Relaxed structures from a DFT study of an adatom of Sb on free-standing monolayer 2H-MoTe2

They can include metastable forms and reference structures, such as a clean host or a free molecule. Learned potentials proposed many of the starting structures, and made any amorphous part.

A slab (Mo36SbTe72, charge +1, net moment 2 μB), relaxed in rev-vdW-DF2:
109
Lattice="21.2289 0 0 -10.6145 18.3848 0 0 0 20" pbc="T T F"
Te 3.557 2.044 6.883
Te 7.083 2.046 6.896
Te 10.615 2.044 6.904
Te 14.146 2.046 6.897
Te 17.672 2.044 6.884
Te -1.78 5.123 6.884
Te 1.78 5.123 6.884
Te 5.31 5.109 6.914
Te 8.848 5.109 6.895
Te 12.382 5.109 6.896
Te 15.919 5.109 6.914
Te -3.544 8.175 6.897
Te 0 8.161 6.921
Te 3.544 8.175 6.897
Te 7.079 8.172 6.895
Te 10.615 8.171 6.901
Te 14.15 8.172 6.896
Te -5.308 11.234 6.904
Te -1.77 11.233 6.898
Te 1.77 11.233 6.898
Te 5.308 11.234 6.904
Te 8.846 11.232 6.895
Te 12.383 11.232 6.895
Te -7.076 14.292 6.896
Te -3.54 14.3 6.898
Te 0 14.299 6.905
Te 3.54 14.3 6.898
Te 7.076 14.292 6.897
Te 10.614 14.296 6.914
Te -8.837 17.346 6.883
Te 8.837 17.346 6.883
Te -5.315 17.368 6.92
Te -1.77 17.365 6.898
Te 1.771 17.365 6.898
Te 5.316 17.368 6.921
Te 0 2.043 6.973
Mo 3.505 0.019 8.718
Mo 7.083 0.012 8.713
Mo 14.146 0.012 8.714
Mo 17.725 0.02 8.719
Mo 5.313 3.05 8.715
Mo 15.917 3.05 8.716
Mo 1.856 3.114 8.71
Mo 8.843 3.071 8.711
Mo 12.386 3.071 8.712
Mo 19.373 3.114 8.71
Mo -3.528 6.14 8.716
Mo 0 6.089 8.719
Mo 3.529 6.14 8.716
Mo 7.087 6.135 8.711
Mo 10.615 6.125 8.71
Mo 14.142 6.135 8.712
Mo -1.782 9.193 8.714
Mo 1.783 9.193 8.714
Mo 5.312 9.187 8.711
Mo 8.843 9.194 8.71
Mo 12.386 9.194 8.71
Mo 15.917 9.187 8.712
Mo 0 12.249 8.711
Mo 10.615 12.244 8.711
Mo -3.535 12.258 8.711
Mo 3.535 12.258 8.711
Mo 7.083 12.255 8.711
Mo 14.146 12.255 8.711
Mo -8.83 15.323 8.715
Mo -5.314 15.309 8.713
Mo -1.775 15.324 8.71
Mo 1.775 15.324 8.711
Mo 5.314 15.309 8.714
Mo 8.831 15.323 8.716
Mo 10.615 18.285 8.71
Mo 0 18.382 8.711
Te 0 2.043 10.337
Te 3.563 2.046 10.545
Te 7.088 2.046 10.53
Te 10.614 2.044 10.518
Te 14.141 2.046 10.53
Te 17.667 2.047 10.547
Te -1.784 5.126 10.547
Te 1.785 5.126 10.546
Te 5.316 5.112 10.514
Te 8.849 5.11 10.525
Te 12.38 5.11 10.526
Te 15.913 5.112 10.515
Te -3.546 8.18 10.531
Te 0 8.166 10.511
Te 3.547 8.18 10.53
Te 7.081 8.173 10.525
Te 10.615 8.171 10.518
Te 14.148 8.173 10.526
Te -5.308 11.235 10.518
Te -1.769 11.236 10.525
Te 1.77 11.236 10.525
Te 5.308 11.235 10.518
Te 8.846 11.23 10.525
Te 12.383 11.23 10.525
Te -7.073 14.288 10.53
Te -3.538 14.299 10.524
Te 0 14.299 10.516
Te 3.538 14.299 10.525
Te 7.073 14.288 10.53
Te 10.615 14.289 10.514
Te -8.836 17.34 10.545
Te 8.837 17.34 10.546
Te -5.312 17.366 10.51
Te -1.768 17.363 10.524
Te 1.768 17.363 10.525
Te 5.312 17.366 10.51
Sb 0.023 2.03 13.117

A slab (Mo36SbTe72, net moment 1 μB), relaxed in rev-vdW-DF2:
109
Lattice="21.2289 0 0 -10.6145 18.3848 0 0 0 20" pbc="T T F"
Te 7.076 2.041 6.926
Te 10.616 2.041 6.918
Te 14.151 2.041 6.919
Te 17.692 2.041 6.932
Te -0.007 2.058 6.899
Te 3.544 2.063 6.886
Te -1.772 5.113 6.918
Te 1.768 5.103 6.937
Te 5.309 5.113 6.917
Te 8.846 5.107 6.918
Te 12.384 5.106 6.925
Te 15.921 5.107 6.92
Te -3.537 8.171 6.93
Te 0.001 8.171 6.926
Te 3.537 8.172 6.924
Te 7.075 8.172 6.928
Te 10.614 8.17 6.919
Te 14.153 8.17 6.92
Te -5.303 11.23 6.919
Te -1.768 11.234 6.926
Te 1.769 11.234 6.933
Te 5.306 11.235 6.924
Te 8.841 11.23 6.917
Te 12.383 11.237 6.932
Te -7.066 14.286 6.898
Te -3.542 14.299 6.936
Te 0 14.296 6.924
Te 3.538 14.296 6.924
Te 7.081 14.301 6.939
Te 10.603 14.287 6.892
Te -5.287 17.358 6.886
Te -1.763 17.36 6.917
Te 1.769 17.36 6.928
Te 5.3 17.36 6.917
Te 8.828 17.359 6.893
Te -8.847 17.364 6.965
Mo 3.616 0.046 8.698
Mo 10.612 0.002 8.732
Mo 14.156 0.002 8.732
Mo 21.153 0.036 8.715
Mo 1.772 3.034 8.727
Mo -1.756 3.076 8.729
Mo 5.293 3.069 8.724
Mo 8.852 3.067 8.728
Mo 12.383 3.059 8.731
Mo 15.913 3.067 8.731
Mo -0.011 6.13 8.736
Mo 3.547 6.131 8.734
Mo 7.078 6.123 8.732
Mo 10.611 6.129 8.731
Mo 14.156 6.13 8.732
Mo 17.689 6.123 8.734
Mo -1.765 9.194 8.738
Mo 1.77 9.187 8.738
Mo 5.303 9.194 8.736
Mo 8.85 9.193 8.733
Mo 12.383 9.184 8.731
Mo 15.917 9.193 8.734
Mo -3.542 12.245 8.736
Mo 7.08 12.245 8.735
Mo -7.06 12.262 8.73
Mo -0.004 12.258 8.738
Mo 3.543 12.258 8.738
Mo 10.597 12.268 8.727
Mo 12.375 15.238 8.713
Mo -5.331 15.337 8.727
Mo -1.762 15.326 8.734
Mo 1.769 15.314 8.736
Mo 5.3 15.328 8.735
Mo 8.875 15.337 8.731
Mo -3.539 18.368 8.724
Mo 7.075 18.362 8.727
Te -8.839 17.367 10.394
Te 7.075 2.041 10.527
Te 10.614 2.043 10.542
Te 14.151 2.043 10.544
Te 17.691 2.039 10.527
Te -1.773 5.108 10.549
Te 1.77 5.094 10.53
Te 5.31 5.103 10.543
Te 8.846 5.105 10.543
Te 12.383 5.106 10.538
Te 15.92 5.105 10.545
Te -3.54 8.17 10.541
Te 0 8.169 10.55
Te 3.539 8.168 10.549
Te 7.078 8.169 10.539
Te 10.615 8.169 10.544
Te 14.151 8.17 10.545
Te -5.308 11.231 10.549
Te -1.77 11.235 10.55
Te 1.769 11.234 10.544
Te 5.309 11.235 10.549
Te 8.847 11.232 10.547
Te 12.381 11.238 10.528
Te -3.549 14.306 10.53
Te -0.001 14.3 10.549
Te 3.54 14.299 10.548
Te 7.087 14.304 10.53
Te -1.77 17.366 10.543
Te 1.769 17.364 10.539
Te 5.305 17.364 10.548
Te -0.007 2.048 10.553
Te 3.546 2.038 10.551
Te -7.077 14.292 10.552
Te 10.616 14.294 10.559
Te -5.307 17.372 10.551
Te 8.839 17.366 10.559
Sb -8.837 17.36 13.114

A slab (Mo36SbTe72, charge -1), relaxed in rev-vdW-DF2:
109
Lattice="21.2289 0 0 -10.6145 18.3848 0 0 0 20" pbc="T T F"
Te 10.614 2.04 6.947
Te 14.154 2.04 6.947
Te 0 2.064 6.904
Te 3.54 2.064 6.904
Te -1.766 5.114 6.945
Te 5.306 5.114 6.945
Te 8.843 5.108 6.947
Te 15.926 5.108 6.947
Te 10.613 8.173 6.946
Te 14.156 8.173 6.946
Te -5.3 11.233 6.944
Te 8.839 11.233 6.944
Te -7.059 14.287 6.903
Te 10.597 14.288 6.903
Te -5.289 17.354 6.904
Te -1.764 17.359 6.945
Te 5.303 17.359 6.945
Te 8.827 17.354 6.904
Te 7.068 2.038 6.958
Te 17.7 2.038 6.958
Te 1.77 5.103 6.968
Te 12.384 5.106 6.955
Te -3.533 8.174 6.96
Te 0.003 8.174 6.954
Te 3.536 8.174 6.954
Te 7.072 8.173 6.96
Te -1.765 11.236 6.954
Te 1.769 11.236 6.965
Te 5.304 11.237 6.954
Te 12.384 11.244 6.957
Te -3.541 14.301 6.967
Te 0.001 14.296 6.954
Te 3.538 14.296 6.954
Te 7.08 14.301 6.967
Te -8.845 17.363 6.978
Te 1.77 17.359 6.96
Mo 3.618 0.046 8.715
Mo 21.149 0.046 8.715
Mo -1.741 3.072 8.748
Mo 5.28 3.072 8.748
Mo -7.055 12.276 8.747
Mo 10.594 12.276 8.746
Mo 12.384 15.227 8.714
Mo -5.339 15.339 8.75
Mo 8.878 15.339 8.75
Mo -3.545 18.358 8.747
Mo 7.084 18.357 8.747
Mo 10.609 0.001 8.76
Mo 14.159 0.001 8.76
Mo 1.77 3.028 8.75
Mo 8.851 3.067 8.755
Mo 12.384 3.057 8.758
Mo 15.917 3.067 8.755
Mo -3.535 6.123 8.76
Mo -0.01 6.135 8.763
Mo 3.549 6.135 8.763
Mo 7.075 6.122 8.76
Mo 10.609 6.131 8.758
Mo 14.159 6.131 8.758
Mo -5.311 9.197 8.76
Mo -1.76 9.198 8.766
Mo 1.77 9.188 8.769
Mo 5.299 9.197 8.766
Mo 8.85 9.196 8.76
Mo 12.384 9.185 8.754
Mo -3.538 12.244 8.762
Mo 7.077 12.244 8.762
Mo -0.004 12.259 8.769
Mo 3.543 12.26 8.769
Mo -1.758 15.327 8.762
Mo 1.769 15.311 8.766
Mo 5.297 15.327 8.763
Te -8.845 17.363 10.44
Te 7.064 2.035 10.546
Te 17.705 2.035 10.546
Te 12.384 11.249 10.545
Te 0.004 2.023 10.581
Te 3.536 2.023 10.581
Te 10.611 2.043 10.569
Te 14.157 2.043 10.569
Te -1.766 5.099 10.572
Te 1.77 5.087 10.553
Te 5.306 5.099 10.572
Te 8.844 5.104 10.569
Te 12.384 5.107 10.562
Te 15.924 5.104 10.569
Te -3.538 8.171 10.565
Te 0.001 8.169 10.579
Te 3.538 8.169 10.579
Te 7.078 8.171 10.565
Te 10.617 8.174 10.568
Te 14.151 8.174 10.568
Te -5.313 11.241 10.572
Te -1.771 11.238 10.579
Te 1.769 11.236 10.574
Te 5.31 11.237 10.579
Te 8.852 11.241 10.571
Te -7.092 14.311 10.581
Te -3.556 14.309 10.553
Te -0.003 14.301 10.579
Te 3.542 14.301 10.579
Te 7.095 14.309 10.553
Te 10.631 14.311 10.581
Te -5.326 17.371 10.581
Te -1.777 17.366 10.572
Te 1.769 17.365 10.565
Te 5.316 17.366 10.572
Te 8.865 17.371 10.582
Sb -8.846 17.362 13.097
